Relaxed surfaces of NaPt2Zn4 (P42/mnm)

Miller indices refer to the conventional cell with roughly a = 7.5 Å, c = 4.1 Å. A slab's termination, or an adsorbate's site, needn't be the most stable one. Unless it was free, the lattice is the bulk crystal's, which may come from another functional.

A (100) slab (8 Na, 16 Pt and 32 Zn atoms), relaxed in r2SCAN:
56
Lattice="7.5187 0 0 0 8.263 0 0 0 29.8575" pbc="T T F"
Na 0.359 0 7.424
Zn 4.625 2.081 8.53
Zn 4.625 6.182 8.53
Zn 3.306 0 8.611
Zn 3.246 4.131 8.727
Pt 1.984 2.028 9.072
Pt 1.984 6.235 9.072
Pt 5.726 0 9.433
Pt 5.71 4.131 9.492
Zn 7.073 2.067 9.754
Zn 7.073 6.196 9.754
Zn 1.123 4.131 10.314
Zn 1.218 0 10.426
Na 3.816 2.068 11.312
Na 3.816 6.195 11.312
Zn 6.457 0 11.896
Zn 6.501 4.131 11.926
Zn 0.689 2.054 12.306
Zn 0.689 6.209 12.306
Pt 2.08 0 12.841
Pt 2.052 4.131 12.776
Pt 5.85 2.064 13.284
Pt 5.85 6.199 13.284
Zn 4.468 0 13.801
Zn 4.457 4.131 13.779
Zn 2.641 2.086 14.204
Zn 2.641 6.177 14.204
Na 7.513 0 14.93
Na 0.005 4.131 14.927
Zn 4.878 2.046 15.654
Zn 4.878 6.217 15.654
Zn 3.062 0 16.079
Zn 3.05 4.131 16.057
Pt 1.668 2.068 16.573
Pt 1.668 6.195 16.573
Pt 5.439 4.131 17.017
Pt 5.467 0 17.081
Zn 6.83 2.078 17.552
Zn 6.83 6.185 17.552
Zn 1.018 0 17.932
Zn 1.062 4.131 17.962
Na 3.703 2.064 18.545
Na 3.703 6.199 18.545
Zn 6.301 4.131 19.431
Zn 6.396 0 19.544
Zn 0.446 2.064 20.103
Zn 0.446 6.199 20.103
Pt 1.809 0 20.365
Pt 1.793 4.131 20.425
Pt 5.535 2.103 20.786
Pt 5.535 6.16 20.786
Zn 4.273 0 21.131
Zn 4.213 4.131 21.246
Zn 2.894 2.051 21.328
Zn 2.894 6.212 21.328
Na 7.16 4.131 22.433

A (100) slab (4 Na, 8 Pt and 16 Zn atoms), relaxed in r2SCAN with the first 11 atoms held:
28
Lattice="4.1315 0 0 0 7.5187 0 0 0 29.1545" pbc="T T F"
Pt 2.066 1.689 12.156
Pt 0 5.449 12.537
Zn 2.066 6.816 13.093
Zn 0 1.132 13.523
Na 2.066 3.759 14.226
Zn 0 6.386 14.929
Zn 2.066 0.703 15.358
Pt 0 2.07 15.915
Pt 2.066 5.83 16.296
Zn 0 4.462 16.853
Zn 2.066 2.627 17.282
Zn 0 6.421 7.905
Zn 2.066 0.235 8.05
Pt 0 1.504 8.362
Zn 0 3.932 8.604
Pt 2.066 5.288 8.821
Zn 2.066 2.488 9.62
Na 0 7.457 10.656
Zn 2.066 4.698 11.265
Zn 0 3.066 11.596
Na 0 7.501 17.86
Zn 2.066 4.892 18.693
Zn 0 3.114 19.193
Pt 2.066 1.77 19.719
Pt 0 5.543 20.069
Zn 2.066 6.858 20.538
Zn 0 0.704 20.67
Na 2.066 3.925 21.61

A (110) slab (4 Na, 8 Pt and 16 Zn atoms), relaxed in r2SCAN:
28
Lattice="4.1315 0 0 0 10.6331 0 0 0 25.992" pbc="T T F"
Pt 0 0 7.643
Zn 2.066 1.312 8.048
Zn 2.066 9.322 8.048
Zn 0 2.361 8.936
Zn 0 8.272 8.936
Na 2.066 5.317 10.238
Pt 2.066 2.432 10.359
Pt 2.066 8.201 10.359
Na 0 0 10.552
Zn 0 2.969 11.693
Zn 0 7.664 11.693
Zn 2.066 1.363 12.737
Pt 0 5.317 12.653
Zn 2.066 9.27 12.737
Pt 0 0 13.339
Zn 2.066 3.953 13.255
Zn 2.066 6.68 13.255
Zn 0 2.347 14.299
Zn 0 8.286 14.299
Na 0 5.317 15.44
Pt 2.066 2.884 15.633
Pt 2.066 7.749 15.633
Na 2.066 0 15.754
Zn 0 2.955 17.056
Zn 0 7.678 17.056
Zn 2.066 4.005 17.944
Zn 2.066 6.628 17.944
Pt 0 5.317 18.349

A (101) slab (6 Na, 12 Pt and 24 Zn atoms), relaxed in r2SCAN with the first 16 atoms held:
42
Lattice="7.5187 0 0 0 8.5791 0 0 0 25.6826" pbc="T T F"
Zn 0.703 0.682 11.031
Zn 3.056 4.972 11.031
Na 0 3.979 11.576
Na 3.759 8.269 11.576
Zn 4.462 2.987 12.122
Zn 6.816 7.276 12.122
Pt 2.07 2.165 12.573
Pt 1.689 6.454 12.573
Zn 6.386 1.301 13.048
Zn 4.892 5.59 13.048
Zn 1.132 0.068 13.725
Zn 2.627 4.358 13.725
Pt 5.83 3.494 14.2
Pt 5.449 7.783 14.2
Zn 0.703 2.672 14.652
Zn 3.056 6.961 14.652
Zn 2.762 2.305 7.657
Na 3.688 6.337 7.916
Na 7.314 2.147 8.025
Zn 4.405 0.562 8.725
Zn 7.086 5.111 8.781
Pt 1.928 0.196 8.884
Pt 1.917 4.297 8.888
Zn 4.825 3.666 9.389
Zn 6.647 7.927 9.372
Zn 1.31 6.59 10.004
Zn 2.738 2.254 10.203
Pt 5.419 5.909 10.443
Pt 5.818 1.546 10.522
Na 3.641 1.448 14.893
Na 7.496 5.834 14.859
Pt 6.402 1.327 15.884
Pt 2.27 3.827 16.276
Zn 4.819 3.588 16.535
Zn 4.878 7.914 16.701
Pt 2.315 7.796 16.835
Zn 1.407 1.516 16.956
Zn 7.284 3.525 16.984
Zn 7.343 7.972 17.218
Zn 3.664 5.704 17.282
Pt 6.147 5.72 17.46
Zn 1.122 5.69 17.597

A (310) slab (10 Na, 20 Pt and 40 Zn atoms), relaxed in r2SCAN with the first 22 atoms held:
70
Lattice="4.1315 0 0 0 23.7763 0 0 0 26.4672" pbc="T T F"
Pt 0 1.068 11.097
Zn 2.066 2.541 11.193
Zn 2.066 14.158 11.736
Pt 2.066 21.158 11.924
Pt 2.066 9.752 12.165
Zn 2.066 16.751 12.354
Zn 2.066 4.591 12.897
Pt 0 6.065 12.993
Zn 0 2.714 13.07
Zn 0 8.63 13.126
Na 2.066 0 13.234
Na 0 11.888 13.234
Zn 0 15.146 13.341
Zn 0 21.062 13.397
Pt 0 17.712 13.475
Zn 2.066 19.185 13.57
Zn 2.066 7.025 14.114
Pt 2.066 14.025 14.302
Pt 2.066 2.619 14.543
Zn 2.066 9.618 14.731
Zn 2.066 21.235 15.274
Pt 0 22.708 15.37
Zn 0 22.405 7.582
Pt 2.066 23.603 7.901
Zn 2.066 6.917 8.095
Zn 2.066 18.736 8.265
Pt 0 20.045 8.277
Na 0 2.253 8.393
Pt 0 8.308 8.517
Na 2.066 14.094 8.492
Zn 0 17.367 8.547
Zn 0 5.696 8.681
Zn 2.066 9.63 8.941
Zn 0 11.217 8.861
Zn 2.066 21.267 9.215
Pt 2.066 4.546 9.515
Pt 2.066 16.685 9.771
Zn 2.066 23.682 10.325
Pt 0 13.177 10.483
Zn 2.066 11.727 10.595
Zn 0 9.488 10.742
Zn 0 15.701 10.773
Zn 0 4.367 11.007
Na 2.066 7.062 10.992
Na 0 19.064 10.968
Zn 0 22.262 10.965
Zn 0 1.514 15.502
Na 0 4.712 15.499
Na 2.066 16.715 15.475
Zn 0 19.409 15.46
Zn 0 8.075 15.694
Zn 0 14.288 15.725
Zn 2.066 12.05 15.872
Pt 0 10.599 15.985
Zn 2.066 0.094 16.143
Pt 2.066 7.091 16.696
Pt 2.066 19.231 16.952
Zn 2.066 2.509 17.252
Zn 2.066 14.146 17.526
Zn 0 12.56 17.606
Zn 0 18.08 17.786
Zn 0 6.409 17.92
Na 2.066 9.682 17.975
Pt 0 15.469 17.95
Na 0 21.524 18.074
Pt 0 3.731 18.191
Zn 2.066 5.041 18.202
Zn 2.066 16.86 18.373
Pt 2.066 0.173 18.567
Zn 0 1.372 18.885

A (100) slab (4 Na, 8 Pt and 16 Zn atoms), relaxed in RPBE with the first 10 atoms held:
28
Lattice="7.7942 0 0 0 8.3671 0 0 0 22.6142" pbc="T T F"
Zn 4.585 0 10.068
Zn 4.585 4.184 10.068
Zn 2.658 2.092 10.62
Zn 2.658 6.275 10.62
Na 0 0 11.307
Na 0 4.184 11.307
Zn 5.136 2.092 11.995
Zn 5.136 6.275 11.995
Zn 3.21 0 12.546
Zn 3.21 4.184 12.546
Na 3.752 6.275 7.575
Zn 7.047 0.007 8.461
Zn 7.047 4.177 8.461
Zn 0.702 6.275 8.649
Zn 0.724 2.092 8.704
Pt 2.076 4.2 9.177
Pt 2.076 8.351 9.177
Pt 5.995 2.092 9.509
Pt 5.997 6.275 9.489
Pt 1.797 2.092 13.125
Pt 1.799 6.275 13.106
Pt 5.718 0.016 13.437
Pt 5.718 4.167 13.437
Zn 7.07 6.275 13.91
Zn 7.092 2.092 13.965
Zn 0.748 4.19 14.153
Zn 0.748 8.36 14.153
Na 4.042 2.092 15.039

A (100) slab (4 Na, 8 Pt and 16 Zn atoms), relaxed in RPBE with the first 15 atoms held:
28
Lattice="7.7942 0 0 0 8.3671 0 0 0 22.6142" pbc="T T F"
Na 3.752 6.275 6.325
Zn 7.047 0.007 7.211
Zn 7.047 4.177 7.211
Zn 0.702 6.275 7.399
Zn 0.724 2.092 7.454
Pt 2.076 4.2 7.927
Pt 2.076 8.351 7.927
Pt 5.997 6.275 8.239
Pt 5.995 2.092 8.259
Zn 4.585 0 8.818
Zn 4.585 4.184 8.818
Zn 2.658 2.092 9.37
Zn 2.658 6.275 9.37
Na 0 0 10.057
Na 0 4.184 10.057
Zn 5.177 2.092 10.735
Zn 5.14 6.275 10.787
Zn 3.331 4.205 11.462
Zn 3.331 8.346 11.462
Pt 1.904 2.092 11.893
Pt 1.86 6.275 11.855
Pt 5.819 0.03 12.22
Pt 5.819 4.153 12.22
Zn 7.192 2.092 12.736
Zn 7.136 6.275 12.668
Zn 0.82 4.19 12.904
Zn 0.82 8.361 12.904
Na 4.147 2.092 13.838

A (100) slab with H added as an adsorbate (1 H, 4 Na, 8 Pt and 16 Zn atoms), relaxed in RPBE with the first 15 atoms held:
29
Lattice="7.7942 0 0 0 8.3671 0 0 0 22.6142" pbc="T T F"
Na 3.752 6.275 6.325
Zn 7.047 0.007 7.211
Zn 7.047 4.177 7.211
Zn 0.702 6.275 7.399
Zn 0.724 2.092 7.454
Pt 2.076 4.2 7.927
Pt 2.076 8.351 7.927
Pt 5.997 6.275 8.239
Pt 5.995 2.092 8.259
Zn 4.585 0 8.818
Zn 4.585 4.184 8.818
Zn 2.658 2.092 9.37
Zn 2.658 6.275 9.37
Na 0 0 10.057
Na 0 4.184 10.057
Zn 5.141 2.134 10.732
Zn 5.122 6.23 10.788
Zn 3.326 4.21 11.394
Zn 3.314 8.349 11.402
Pt 1.851 6.287 11.845
Pt 1.894 2.095 11.873
Pt 5.801 0.029 12.139
Pt 5.736 4.17 12.395
Zn 7.18 2.095 12.674
Zn 7.132 6.284 12.657
Zn 0.822 0.005 12.89
Zn 0.925 4.194 12.92
Na 4.113 2.027 13.847
H 6.16 3.928 13.942

A (100) slab with H added as an adsorbate (1 H, 4 Na, 8 Pt and 16 Zn atoms), relaxed in RPBE with the first 15 atoms held:
29
Lattice="7.7942 0 0 0 8.3671 0 0 0 22.6142" pbc="T T F"
Na 3.752 6.275 6.325
Zn 7.047 0.007 7.211
Zn 7.047 4.177 7.211
Zn 0.702 6.275 7.399
Zn 0.724 2.092 7.454
Pt 2.076 4.2 7.927
Pt 2.076 8.351 7.927
Pt 5.997 6.275 8.239
Pt 5.995 2.092 8.259
Zn 4.585 0 8.818
Zn 4.585 4.184 8.818
Zn 2.658 2.092 9.37
Zn 2.658 6.275 9.37
Na 0 0 10.057
Na 0 4.184 10.057
Zn 5.148 1.941 10.728
Zn 5.175 6.392 10.756
Zn 3.141 4.177 11.16
Zn 3.359 8.274 11.745
Pt 1.86 2.016 11.845
Pt 1.777 6.254 11.841
Pt 5.589 4.153 11.976
Pt 5.888 0.016 12.33
Zn 7.188 2.286 12.615
Zn 7.126 6.055 12.677
Zn 0.693 8.337 12.904
Zn 1.465 4.201 13.365
Na 4.006 2.464 13.96
H 2.081 3.81 14.807
